Relaxed structures from a DFT study of the aqueous equilibrium [Ru(H2O)6]³⁺ + CH5N ⇌ [Ru(CH5N)(H2O)5]³⁺ + H2O; ligand, in any protonation state: methylamine

They can include metastable forms and fragments. Learned potentials proposed many of the starting structures.

A dissolved species (1 C, 15 H, 1 N, 5 O and 1 Ru atoms, charge +3, doublet), relaxed in B3LYP-D4 in a continuum of water:
23
pbc="F F F"
Ru 0.172 0.279 0.295
C -0.873 -2.045 -1.416
N -0.901 -0.569 -1.271
H -1.557 -2.351 -2.22
H 0.145 -2.368 -1.664
H -1.186 -2.509 -0.472
H -0.586 -0.146 -2.152
H -1.877 -0.269 -1.165
O 1.545 -1.227 0.35
O -1.194 1.791 0.309
O -0.938 -0.733 1.674
O 1.334 1.26 -1.07
O 1.253 1.143 1.924
H 0.705 1.632 2.563
H 0.906 1.718 -1.817
H -0.759 -0.543 2.613
H 2.24 -1.145 1.028
H -1.068 2.485 0.982
H -1.905 -0.758 1.56
H -1.425 2.234 -0.528
H 2.016 1.859 -0.717
H 1.975 1.747 1.677
H 1.979 -1.484 -0.484

A dissolved species (1 C, 15 H, 1 N, 5 O and 1 Ru atoms, charge +3, doublet), relaxed in B3LYP-D4 in a continuum of water:
23
pbc="F F F"
Ru 0.045 -0.276 -0.377
C -0.325 1.83 1.825
N -0.781 0.494 1.372
H -0.456 2.555 1.012
H -0.916 2.146 2.697
H 0.734 1.779 2.105
H -1.797 0.527 1.228
H -0.645 -0.176 2.137
O -1.708 -1.293 -0.637
O 0.829 -1.862 0.634
O -0.71 1.277 -1.461
O 1.786 0.759 -0.174
O 0.83 -1.039 -2.216
H 2.451 0.652 -0.879
H 1.699 -1.471 -2.141
H -0.609 1.219 -2.428
H 0.834 -1.894 1.608
H -1.801 -1.808 -1.458
H 0.256 -1.684 -2.667
H -2.042 -1.847 0.092
H -1.619 1.578 -1.279
H 1.693 -2.191 0.328
H 2.254 0.724 0.68

A dissolved species (1 C, 15 H, 1 N, 5 O and 1 Ru atoms, charge +3, doublet), relaxed in B3LYP-D4 in a continuum of water:
23
pbc="F F F"
Ru -0.018 -0.454 -0.228
C 0.147 2.223 1.32
N 0.754 0.881 1.176
H 0.717 2.814 2.052
H -0.887 2.12 1.675
H 0.158 2.735 0.35
H 1.75 0.997 0.957
H 0.738 0.411 2.089
O 1.107 0.422 -1.677
O -1.119 -1.363 1.221
O -0.794 -1.876 -1.629
O -1.591 0.737 -0.736
O 1.515 -1.727 0.196
H 1.177 1.394 -1.693
H 0.969 0.124 -2.595
H -1.538 -0.82 1.913
H -1.77 -2.029 0.934
H -0.624 -1.667 -2.564
H -0.461 -2.782 -1.499
H -2.303 0.305 -1.242
H -2.016 1.324 -0.085
H 1.739 -2.379 -0.494
H 2.352 -1.389 0.562

A dissolved species (1 C, 15 H, 1 N, 5 O and 1 Ru atoms, charge +3, doublet), relaxed in B3LYP-D4 in a continuum of water:
23
pbc="F F F"
Ru 0.336 0.009 0.37
C -1.741 -0.018 -1.907
N -1.409 0.564 -0.587
H -2.727 0.346 -2.23
H -1.761 -1.112 -1.826
H -0.984 0.285 -2.64
H -1.387 1.589 -0.661
H -2.171 0.365 0.073
O 2.074 -0.514 1.393
O 1.172 1.758 -0.216
O -0.584 -1.712 0.911
O 1.058 -0.965 -1.338
O -0.313 0.918 2.138
H 2.548 -1.32 1.122
H 1.224 -0.381 -2.1
H -0.636 -1.94 1.857
H -0.387 1.888 2.091
H 1.524 2.366 0.46
H 1.892 -1.446 -1.191
H 2.034 -0.513 2.366
H -1.171 0.604 2.476
H -0.38 -2.523 0.41
H 1.788 1.75 -0.971

A dissolved species (1 C, 15 H, 1 N, 5 O and 1 Ru atoms, charge +3, doublet), relaxed in B3LYP-D4 in a continuum of water:
23
pbc="F F F"
Ru 0.062 0.481 0.041
C 0.24 -2.573 -0.364
N 0.709 -1.444 0.472
H 0.452 -2.359 -1.419
H 0.762 -3.494 -0.067
H -0.84 -2.709 -0.227
H 0.494 -1.643 1.456
H 1.735 -1.411 0.429
O 1.082 0.476 -1.729
O 1.737 1.216 0.949
O -1.611 -0.212 -0.903
O -0.911 0.526 1.836
O -0.492 2.498 -0.391
H 0.902 -0.248 -2.356
H -1.525 -0.2 2.05
H 1.882 2.177 0.889
H -0.673 3.047 0.392
H -2.165 0.447 -1.359
H 1.914 0.95 1.87
H 1.076 1.309 -2.235
H -1.261 2.612 -0.977
H -1.361 1.361 2.059
H -2.209 -0.809 -0.417

A dissolved species (1 C, 15 H, 1 N, 5 O and 1 Ru atoms, charge +3, doublet), relaxed in B3LYP-D4 in a continuum of water:
23
pbc="F F F"
Ru 0.229 -0.246 0.388
C -1.219 1.327 -1.845
N -1.014 1.242 -0.382
H -0.272 1.593 -2.332
H -1.968 2.1 -2.074
H -1.573 0.358 -2.221
H -1.928 1.112 0.068
H -0.684 2.152 -0.042
O 1.099 -0.696 -1.397
O -0.565 0.113 2.227
O 1.44 -1.755 1.302
O 1.723 1.093 0.729
O -1.231 -1.626 0.06
H 0.71 -0.409 -2.242
H 1.395 -1.618 -1.506
H -0.748 1.027 2.51
H -0.134 -0.345 2.971
H 2.398 -1.63 1.185
H 1.258 -2.663 1.004
H 2.299 0.927 1.498
H 1.566 2.054 0.684
H -0.994 -2.567 0.153
H -1.784 -1.542 -0.739

A dissolved species (1 C, 15 H, 1 N, 5 O and 1 Ru atoms, charge +3, doublet), relaxed in B3LYP-D4 in a continuum of water:
23
pbc="F F F"
Ru -0.364 -0.325 -0.157
C 1.723 1.752 0.794
N 0.415 1.592 0.12
H 1.667 1.329 1.805
H 2.498 1.231 0.215
H 1.982 2.819 0.861
H 0.467 2.032 -0.806
H -0.286 2.14 0.632
O -1.269 -2.239 -0.488
O -1.902 0.503 -1.197
O 0.674 -0.489 -1.9
O 1.126 -1.269 0.86
O -1.415 -0.204 1.578
H -1.229 -2.842 0.276
H -0.891 -2.741 -1.232
H -2.218 1.402 -0.993
H -2.685 -0.062 -1.33
H 1.558 -0.084 -1.971
H 0.719 -1.369 -2.316
H 2.017 -0.884 0.937
H 1.233 -2.218 0.668
H -1.588 0.657 2.001
H -2.232 -0.732 1.643

A dissolved species (1 C, 15 H, 1 N, 5 O and 1 Ru atoms, charge +3, doublet), relaxed in B3LYP-D4 in a continuum of water:
23
pbc="F F F"
Ru 0.375 -0.182 -0.257
C -1.867 1.368 1.16
N -0.591 0.647 1.376
H -2.212 1.796 2.112
H -2.622 0.668 0.782
H -1.71 2.172 0.431
H 0.082 1.274 1.832
H -0.744 -0.115 2.047
O 0.896 1.666 -0.895
O -1.308 -0.088 -1.491
O -0.179 -2.02 0.389
O 2.083 -0.199 0.946
O 1.431 -1.012 -1.867
H 1.272 2.314 -0.272
H 0.305 2.136 -1.512
H -1.159 -0.409 -2.399
H -2.086 -0.574 -1.162
H -0.511 -2.662 -0.264
H 0.401 -2.491 1.015
H 2.9 -0.428 0.467
H 2.042 -0.807 1.706
H 0.94 -1.578 -2.49
H 2.26 -1.476 -1.655

A dissolved species (1 C, 15 H, 1 N, 5 O and 1 Ru atoms, charge +3, doublet), relaxed in B3LYP-D4 in a continuum of water:
23
pbc="F F F"
Ru -0.043 -0.458 -0.211
C 0.297 2.272 1.194
N 0.685 0.843 1.239
H 0.851 2.829 1.964
H -0.779 2.367 1.385
H 0.533 2.687 0.206
H 1.71 0.783 1.189
H 0.445 0.461 2.162
O 1.033 0.49 -1.668
O -1.067 -1.451 1.259
O -0.806 -1.83 -1.655
O -1.649 0.738 -0.585
O 1.513 -1.737 0.105
H 0.965 1.461 -1.723
H 0.954 0.144 -2.575
H -1.597 -0.926 1.887
H -1.626 -2.192 0.963
H -0.683 -1.572 -2.585
H -0.446 -2.731 -1.581
H -2.232 0.462 -1.315
H -2.219 0.999 0.162
H 2.034 -2.015 -0.67
H 2.126 -1.625 0.854

A dissolved species with 12 outer waters (1 C, 39 H, 1 N, 17 O and 1 Ru atoms, charge +3, doublet), relaxed in B3LYP-D4 in a continuum of water:
59
pbc="F F F"
Ru 0.337 0.823 -0.372
C 0.189 3.603 0.947
N 0.817 2.267 1.057
H 0.635 4.289 1.682
H -0.886 3.519 1.141
H 0.345 4.002 -0.062
H 1.834 2.383 1.008
H 0.622 1.893 1.992
O 1.051 2.037 -1.867
O -0.401 -0.429 1.083
O -0.087 -0.695 -1.858
O -1.552 1.559 -0.626
O 2.226 0.139 -0.133
H 1.82 2.618 -1.585
H 1.354 1.509 -2.652
H -0.581 0.035 1.957
H -1.276 -0.868 0.806
H 0.418 -0.488 -2.681
H 0.233 -1.599 -1.584
H -2.123 0.999 -1.215
H -2.078 1.741 0.21
H 2.591 -0.478 -0.828
H 2.53 -0.172 0.776
O 1.015 -3.047 -1.178
H 1.047 -3.107 -0.19
H 0.648 -3.886 -1.496
O -4.552 -0.184 1.79
H -3.916 -0.81 1.367
H -4.662 -0.504 2.699
O -2.635 -1.567 0.412
H -2.825 -1.291 -0.512
H -2.455 -2.54 0.397
O 2.919 -0.791 2.207
H 3.853 -1.044 2.27
H 2.419 -1.636 2.136
O -0.908 1.043 3.193
H -1.704 1.473 2.798
H -1.202 0.629 4.019
O 1.077 -2.742 1.532
H 0.662 -3.355 2.157
H 0.474 -1.967 1.473
O -1.92 -4.191 0.554
H -2.179 -4.775 -0.176
H -0.949 -4.162 0.514
O -2.764 -0.351 -2.062
H -3.286 -0.352 -2.877
H -1.852 -0.638 -2.295
O -2.928 1.95 1.606
H -3.403 2.791 1.688
H -3.609 1.229 1.702
O 3.055 3.495 -0.967
H 3.897 3.016 -1.031
H 3.214 4.338 -1.423
O 3.088 -1.509 -2.037
H 2.473 -2.252 -1.825
H 3.987 -1.87 -1.991
O 1.711 0.184 -3.684
H 2.395 -0.42 -3.313
H 1.791 0.157 -4.649
